Relaxed crystal structures

Ba2CrO3 (Immm), relaxed in r2SCAN+U:
{"group": "Immm", "cell": {"a": 3.805, "b": 4.061, "c": 13.496}, "sites": [["Cr", "2a", 0, 0, 0], ["O", "2d", 0.5, 0, 0.5], ["O", "4i", 0, 0, 0.1499], ["Ba", "4i", 0, 0, 0.3516]]}

Ba2CrO3 (Immm), relaxed in r2SCAN:
{"group": "Immm", "cell": {"a": 3.811, "b": 4.045, "c": 13.476}, "sites": [["Cr", "2a", 0, 0, 0], ["O", "2d", 0.5, 0, 0.5], ["O", "4i", 0, 0, 0.1493], ["Ba", "4i", 0, 0, 0.3519]]}

Sr2CrO3 (Cmcm), relaxed in r2SCAN+U:
{"group": "Cmcm", "cell": {"a": 3.563, "b": 27.114, "c": 3.883}, "sites": [["Cr", "4c", 0, 0.0383, 0.25], ["O", "4c", 0, 0.9642, 0.25], ["O", "4c", 0, 0.1122, 0.25], ["O", "4c", 0, 0.2976, 0.25], ["Sr", "4c", 0, 0.2034, 0.25], ["Sr", "4c", 0, 0.3921, 0.25]]}
